Relaxed structures from a DFT study of P on Hf's site at the I2 stacking fault on (0001) in Hf (P63/mmc)

They can include metastable forms and reference structures, such as a clean host or a free molecule. Learned potentials proposed many of the starting structures, and made any amorphous part.

A guest at one site (Hf119P), relaxed in r2SCAN:
120
Lattice="9.5955 -5.54 0 0 11.08 0 -1.5993 -0.9233 25.3368" pbc="T T T"
Hf 6.402 -3.696 2.482
Hf 1.598 -0.923 2.496
Hf 4.797 -0.917 2.488
Hf 7.991 -0.927 2.487
Hf 0 1.845 2.496
Hf 3.194 1.844 2.481
Hf 6.403 1.844 2.487
Hf 1.605 4.613 2.488
Hf 4.798 4.624 2.487
Hf 7.997 4.617 2.496
Hf 0 7.392 2.482
Hf 3.193 7.384 2.487
Hf 4.794 -2.768 4.998
Hf 8.003 -2.775 5.018
Hf 3.191 -0.005 5.02
Hf 6.396 -0.001 5.019
Hf 1.591 2.766 5.02
Hf 4.801 2.772 4.997
Hf 7.994 2.777 5.019
Hf -0.001 5.536 4.998
Hf 3.197 5.539 5.019
Hf 6.402 5.535 5.019
Hf 1.599 8.318 5.018
Hf 0 0 5.052
Hf 6.365 -3.675 7.512
Hf 4.778 -0.917 7.544
Hf 8.001 -0.944 7.543
Hf 3.232 1.866 7.512
Hf 6.413 1.862 7.543
Hf 1.595 4.596 7.544
Hf 4.819 4.623 7.543
Hf 0 7.35 7.512
Hf 3.183 7.401 7.543
Hf 1.546 -0.893 7.591
Hf -0.001 1.786 7.591
Hf 8.048 4.646 7.588
Hf 4.801 -2.773 10.076
Hf 8.024 -2.83 10.065
P 0.002 0.001 10.149
Hf 3.127 0.002 10.067
Hf 6.396 0 10.07
Hf 1.565 2.707 10.067
Hf 4.792 2.767 10.076
Hf 8.035 2.829 10.066
Hf -0.001 5.544 10.076
Hf 3.198 5.539 10.07
Hf 6.468 5.544 10.066
Hf 1.561 8.364 10.065
Hf 8.034 -4.636 12.569
Hf 6.432 -1.855 12.623
Hf 1.566 0.904 12.572
Hf 4.773 0.901 12.623
Hf 7.989 0.958 12.623
Hf 3.166 3.683 12.623
Hf 4.824 6.44 12.623
Hf 1.61 6.498 12.623
Hf 0.002 9.276 12.569
Hf 3.255 -1.877 12.659
Hf 6.344 3.663 12.659
Hf 0.002 3.758 12.659
Hf 6.423 -3.71 15.142
Hf 1.593 -0.92 15.144
Hf 0 1.84 15.144
Hf 3.172 1.832 15.144
Hf 8.003 4.62 15.143
Hf -0.001 7.418 15.142
Hf 4.808 -0.931 15.176
Hf 7.998 -0.91 15.177
Hf 6.384 1.84 15.176
Hf 1.598 4.629 15.176
Hf 4.786 4.609 15.176
Hf 3.211 7.382 15.177
Hf 8 -4.617 17.693
Hf 6.397 -1.85 17.706
Hf 3.195 -1.842 17.713
Hf 1.597 0.922 17.693
Hf 4.797 0.926 17.707
Hf 8.001 0.926 17.706
Hf 0.002 3.688 17.713
Hf 3.2 3.691 17.707
Hf 6.402 3.696 17.712
Hf 1.596 6.465 17.706
Hf 4.802 6.466 17.706
Hf 0.002 9.237 17.693
Hf 6.397 -3.695 20.226
Hf 1.598 -0.923 20.232
Hf 4.797 -0.924 20.231
Hf 7.997 -0.924 20.228
Hf -0.001 1.845 20.232
Hf 3.197 1.846 20.225
Hf 6.396 1.847 20.229
Hf 1.598 4.616 20.231
Hf 4.797 4.616 20.229
Hf 7.996 4.616 20.23
Hf -0.001 7.388 20.226
Hf 3.198 7.387 20.228
Hf 7.996 -4.618 22.763
Hf 3.199 -1.847 22.766
Hf 6.398 -1.846 22.765
Hf 1.601 0.924 22.761
Hf 4.797 0.924 22.765
Hf 7.997 0.922 22.763
Hf 0 3.694 22.766
Hf 3.199 3.693 22.765
Hf 6.398 3.694 22.768
Hf 1.6 6.464 22.765
Hf 4.797 6.465 22.763
Hf -0.001 9.234 22.763
Hf 6.396 -3.695 25.289
Hf 1.598 -0.924 25.291
Hf 4.797 -0.924 25.291
Hf 7.996 -0.923 25.29
Hf -0.002 1.846 25.291
Hf 3.198 1.846 25.289
Hf 6.396 1.846 25.29
Hf 1.598 4.616 25.291
Hf 4.797 4.616 25.29
Hf 7.996 4.616 25.293
Hf -0.001 7.387 25.289
Hf 3.198 7.386 25.29

A guest at one site (Hf119P), relaxed in r2SCAN:
120
Lattice="9.5955 -5.54 0 0 11.08 0 -1.5993 -0.9233 25.3368" pbc="T T T"
Hf 6.399 -3.692 2.501
Hf 1.615 -0.911 2.5
Hf 4.785 -0.911 2.499
Hf 8.003 -0.925 2.486
Hf 3.199 1.847 2.53
Hf 0.018 1.854 2.5
Hf 6.383 1.854 2.499
Hf 1.603 4.599 2.499
Hf 4.797 4.601 2.499
Hf 7.992 4.614 2.486
Hf 0.002 7.388 2.501
Hf 3.2 7.393 2.486
Hf 8.028 -2.788 5.007
Hf 4.798 -2.734 5.006
Hf -0.042 -0.024 4.99
Hf 6.437 -0.024 4.991
Hf 7.964 2.751 5.007
Hf 0.031 5.522 5.006
Hf 6.365 5.522 5.007
Hf 3.198 5.586 4.991
Hf 1.599 8.347 5.007
Hf 3.198 0.06 5.062
Hf 1.651 2.74 5.062
Hf 4.746 2.74 5.061
Hf 6.398 -3.692 7.519
Hf 1.582 -0.863 7.524
Hf 4.817 -0.865 7.523
Hf 8.033 -0.943 7.531
Hf 0.044 1.802 7.524
Hf 6.354 1.802 7.522
Hf 1.659 4.604 7.523
Hf 4.737 4.602 7.522
Hf 7.962 4.597 7.531
Hf 0.001 7.387 7.519
Hf 3.2 7.429 7.531
P 3.196 1.845 7.594
Hf 3.198 0.043 10.001
Hf 1.636 2.748 10.001
Hf 4.758 2.747 9.999
Hf 8.021 -2.801 10.066
Hf 4.81 -2.733 10.066
Hf -0.059 -0.034 10.086
Hf 6.453 -0.034 10.085
Hf 7.968 2.739 10.065
Hf 0.038 5.532 10.066
Hf 6.356 5.53 10.065
Hf 3.197 5.606 10.085
Hf 1.585 8.347 10.066
Hf 7.98 -4.626 12.64
Hf 6.413 -1.855 12.64
Hf 3.198 -1.816 12.588
Hf 1.601 0.925 12.58
Hf 4.795 0.925 12.58
Hf 8.012 0.914 12.64
Hf 0.026 3.678 12.588
Hf 3.199 3.69 12.58
Hf 6.372 3.679 12.588
Hf 1.6 6.482 12.64
Hf 4.797 6.481 12.64
Hf -0.016 9.224 12.64
Hf 3.197 1.846 15.144
Hf 6.396 -3.694 15.191
Hf 1.599 -0.919 15.161
Hf 4.795 -0.918 15.16
Hf 8.007 -0.931 15.176
Hf 0.004 1.844 15.161
Hf 6.39 1.844 15.161
Hf 1.603 4.612 15.16
Hf 4.792 4.612 15.161
Hf 7.983 4.609 15.176
Hf -0.002 7.386 15.191
Hf 3.197 7.4 15.176
Hf 8 -4.617 17.714
Hf 3.199 -1.845 17.706
Hf 6.397 -1.843 17.713
Hf 1.602 0.925 17.702
Hf 4.797 0.925 17.703
Hf 7.994 0.923 17.714
Hf 0.002 3.693 17.706
Hf 3.2 3.692 17.703
Hf 6.397 3.694 17.706
Hf 1.602 6.462 17.713
Hf 4.797 6.461 17.714
Hf 0.002 9.237 17.714
Hf 6.396 -3.693 20.239
Hf 1.599 -0.921 20.236
Hf 4.797 -0.923 20.233
Hf 7.996 -0.925 20.238
Hf 0.002 1.845 20.236
Hf 3.197 1.846 20.233
Hf 6.394 1.847 20.235
Hf 1.6 4.616 20.233
Hf 4.796 4.614 20.235
Hf 7.993 4.615 20.237
Hf 0 7.385 20.239
Hf 3.196 7.387 20.238
Hf 7.998 -4.614 22.771
Hf 3.199 -1.846 22.77
Hf 6.396 -1.845 22.773
Hf 1.6 0.924 22.771
Hf 4.799 0.925 22.77
Hf 7.997 0.925 22.772
Hf 0.001 3.693 22.77
Hf 3.201 3.694 22.77
Hf 6.399 3.694 22.772
Hf 1.6 6.462 22.773
Hf 4.8 6.463 22.772
Hf 0.003 9.234 22.771
Hf 3.202 -3.69 25.297
Hf 6.398 -3.699 25.298
Hf -1.595 -0.921 25.296
Hf 1.599 -0.921 25.303
Hf 4.793 -0.921 25.296
Hf 0.002 1.845 25.303
Hf 3.197 1.846 25.303
Hf 6.396 1.841 25.297
Hf -1.595 4.618 25.297
Hf 1.599 4.611 25.296
Hf 4.792 4.618 25.297
Hf -0.004 7.39 25.298

A guest at one site (Hf119P), relaxed in r2SCAN:
120
Lattice="9.5955 -5.54 0 0 11.08 0 -1.5993 -0.9233 25.3368" pbc="T T T"
Hf 3.198 0.065 0.002
Hf 1.656 2.737 0.002
Hf 4.742 2.738 0
Hf 6.397 -3.692 2.476
Hf 8.013 -0.931 2.474
Hf 1.607 -0.839 2.474
Hf 4.792 -0.841 2.474
Hf 0.077 1.811 2.474
P 3.197 1.846 2.475
Hf 6.319 1.81 2.474
Hf 1.668 4.57 2.474
Hf 4.727 4.567 2.474
Hf 7.981 4.608 2.474
Hf 0.001 7.386 2.476
Hf 3.2 7.405 2.474
Hf 3.197 0.065 4.938
Hf 1.655 2.737 4.938
Hf 4.741 2.737 4.94
Hf 8.035 -2.79 4.971
Hf 4.793 -2.726 4.972
Hf -0.043 -0.025 5
Hf 6.437 -0.024 5
Hf 7.954 2.749 4.971
Hf 0.036 5.514 4.972
Hf 6.358 5.514 4.971
Hf 3.197 5.586 5
Hf 1.601 8.353 4.971
Hf 6.398 -3.693 7.493
Hf 1.613 -0.913 7.503
Hf 4.785 -0.913 7.505
Hf 8.004 -0.927 7.513
Hf 3.199 1.847 7.486
Hf 0.016 1.853 7.503
Hf 6.385 1.854 7.505
Hf 1.602 4.601 7.505
Hf 4.798 4.603 7.505
Hf 7.99 4.613 7.512
Hf 0.001 7.387 7.493
Hf 3.199 7.395 7.513
Hf 4.8 -2.774 10.056
Hf 7.991 -2.772 10.056
Hf 0.002 0.001 10.064
Hf 3.199 0.001 10.056
Hf 6.394 0.001 10.063
Hf 1.6 2.77 10.056
Hf 4.796 2.769 10.056
Hf 8 2.768 10.057
Hf -0.002 5.544 10.056
Hf 3.198 5.537 10.063
Hf 6.397 5.545 10.057
Hf 1.595 8.307 10.056
Hf 7.996 -4.616 12.63
Hf 3.198 -1.847 12.63
Hf 6.398 -1.847 12.63
Hf 1.599 0.923 12.633
Hf 4.799 0.924 12.635
Hf 7.996 0.923 12.631
Hf 0 3.693 12.63
Hf 3.199 3.694 12.635
Hf 6.399 3.694 12.631
Hf 1.6 6.464 12.63
Hf 4.797 6.463 12.631
Hf 0 9.233 12.63
Hf 6.396 -3.692 15.183
Hf 1.599 -0.924 15.183
Hf 4.797 -0.926 15.18
Hf 7.994 -0.925 15.182
Hf -0.001 1.847 15.183
Hf 3.197 1.846 15.185
Hf 6.397 1.848 15.183
Hf 1.597 4.617 15.18
Hf 4.799 4.616 15.183
Hf 7.995 4.616 15.182
Hf 0 7.385 15.183
Hf 3.196 7.385 15.182
Hf 7.997 -4.615 17.725
Hf 3.2 -1.847 17.725
Hf 6.398 -1.846 17.728
Hf 1.6 0.924 17.726
Hf 4.8 0.924 17.726
Hf 7.998 0.924 17.727
Hf 0 3.694 17.725
Hf 3.2 3.695 17.726
Hf 6.399 3.694 17.728
Hf 1.601 6.464 17.728
Hf 4.799 6.464 17.727
Hf 0.001 9.233 17.725
Hf 4.793 -0.922 20.248
Hf 1.598 4.611 20.248
Hf 8 4.619 20.248
Hf 6.396 -3.698 20.253
Hf 1.599 -0.925 20.253
Hf 7.999 -0.921 20.253
Hf -0.001 1.847 20.253
Hf 3.198 1.846 20.253
Hf 6.397 1.841 20.253
Hf 4.793 4.619 20.253
Hf -0.005 7.388 20.253
Hf 3.202 7.388 20.253
Hf 8.013 -4.61 22.789
Hf 6.406 -1.85 22.78
Hf 3.187 -1.836 22.789
Hf 1.6 0.924 22.806
Hf 4.785 0.93 22.789
Hf 7.998 0.924 22.801
Hf 0.004 3.678 22.789
Hf 3.198 3.679 22.789
Hf 6.389 3.689 22.78
Hf 1.601 6.473 22.78
Hf 4.8 6.464 22.801
Hf 0.014 9.244 22.789
Hf 6.438 -3.714 25.307
Hf 3.196 -3.647 25.306
Hf 4.837 -0.947 25.277
Hf 6.356 1.825 25.307
Hf -1.561 4.592 25.306
Hf 4.758 4.592 25.307
Hf 7.955 4.593 25.276
Hf 1.598 4.662 25.277
Hf 0.002 7.433 25.307

A guest at one site (Hf119P), relaxed in r2SCAN:
120
Lattice="9.5955 -5.54 0 0 11.08 0 -1.5993 -0.9233 25.3368" pbc="T T T"
Hf 1.544 -0.892 2.42
Hf 0 1.783 2.42
Hf 8.051 4.648 2.423
Hf 6.357 -3.67 2.481
Hf 8 -0.967 2.452
Hf 4.758 -0.904 2.451
Hf 3.24 1.871 2.482
Hf 6.435 1.872 2.452
Hf 1.597 4.573 2.451
Hf 4.839 4.637 2.452
Hf 0.001 7.341 2.481
Hf 3.162 7.412 2.452
Hf 0 0 4.949
Hf 4.787 -2.766 4.978
Hf 8.006 -2.78 4.967
Hf 3.184 -0.006 4.967
Hf 6.395 -0.001 4.958
Hf 1.586 2.76 4.967
Hf 4.806 2.775 4.978
Hf 7.997 2.782 4.967
Hf -0.001 5.529 4.978
Hf 3.197 5.539 4.958
Hf 6.408 5.534 4.967
Hf 1.596 8.324 4.967
Hf 6.402 -3.695 7.518
Hf 1.601 -0.924 7.511
Hf 4.8 -0.917 7.514
Hf 7.992 -0.925 7.514
Hf 0 1.849 7.511
Hf 3.194 1.844 7.516
Hf 6.402 1.843 7.514
Hf 1.605 4.615 7.514
Hf 4.797 4.623 7.514
Hf 7.995 4.616 7.511
Hf 0.001 7.392 7.518
Hf 3.195 7.384 7.514
Hf 4.799 -2.771 10.065
Hf 7.996 -2.769 10.065
Hf -0.001 0 10.064
Hf 3.2 -0.001 10.065
Hf 6.397 -0.001 10.066
Hf 1.599 2.772 10.065
Hf 4.793 2.767 10.064
Hf 7.994 2.769 10.065
Hf 0 5.542 10.065
Hf 3.198 5.54 10.066
Hf 6.395 5.539 10.065
Hf 1.6 8.31 10.065
Hf 7.997 -4.618 12.639
Hf 3.201 -1.848 12.639
Hf 6.397 -1.846 12.639
Hf 1.599 0.923 12.636
Hf 4.797 0.924 12.639
Hf 7.998 0.924 12.637
Hf 0 3.696 12.639
Hf 3.199 3.693 12.639
Hf 6.398 3.694 12.641
Hf 1.6 6.463 12.639
Hf 4.799 6.464 12.637
Hf 0 9.235 12.639
Hf 6.396 -3.693 15.19
Hf 1.599 -0.924 15.19
Hf 4.797 -0.924 15.192
Hf 7.994 -0.924 15.192
Hf 0 1.847 15.19
Hf 3.197 1.846 15.191
Hf 6.395 1.845 15.19
Hf 1.598 4.616 15.192
Hf 4.795 4.616 15.19
Hf 7.996 4.616 15.187
Hf -0.001 7.386 15.19
Hf 3.197 7.385 15.192
Hf 7.997 -4.616 17.736
Hf 3.2 -1.841 17.736
Hf 6.394 -1.848 17.735
Hf 1.596 0.922 17.731
Hf 4.803 0.921 17.735
Hf 7.997 0.928 17.73
Hf 0.006 3.692 17.736
Hf 3.199 3.699 17.735
Hf 6.398 3.694 17.735
Hf 1.596 6.461 17.735
Hf 4.803 6.462 17.73
Hf 0.001 9.234 17.736
Hf 6.409 -3.704 20.261
Hf 1.583 -0.93 20.262
Hf 4.797 -0.924 20.273
Hf 7.996 -0.933 20.252
Hf -0.013 1.836 20.262
Hf 3.206 1.851 20.252
Hf 6.398 1.861 20.262
Hf 1.598 4.616 20.273
Hf 4.811 4.611 20.262
Hf 7.995 4.616 20.278
Hf -0.003 7.402 20.261
Hf 3.189 7.391 20.252
Hf 7.997 -4.682 22.818
Hf 6.4 -1.892 22.787
Hf 3.158 -1.825 22.788
Hf 1.642 0.948 22.758
Hf 4.839 0.95 22.788
Hf 7.997 0.878 22.758
Hf -0.002 3.648 22.788
Hf 3.242 3.716 22.788
Hf 6.455 3.727 22.818
Hf 1.561 6.489 22.787
Hf 4.759 6.486 22.758
Hf -0.056 9.267 22.818
Hf 6.404 -3.776 25.284
Hf 1.521 -0.887 25.285
Hf 4.799 -0.924 25.283
Hf 7.996 -0.941 25.283
Hf -0.008 1.761 25.285
Hf 3.213 1.855 25.283
Hf 6.469 1.897 25.285
Hf 1.599 4.618 25.283
P 7.997 4.617 25.286
Hf 4.877 4.654 25.285
Hf -0.069 7.434 25.284
Hf 3.183 7.395 25.283
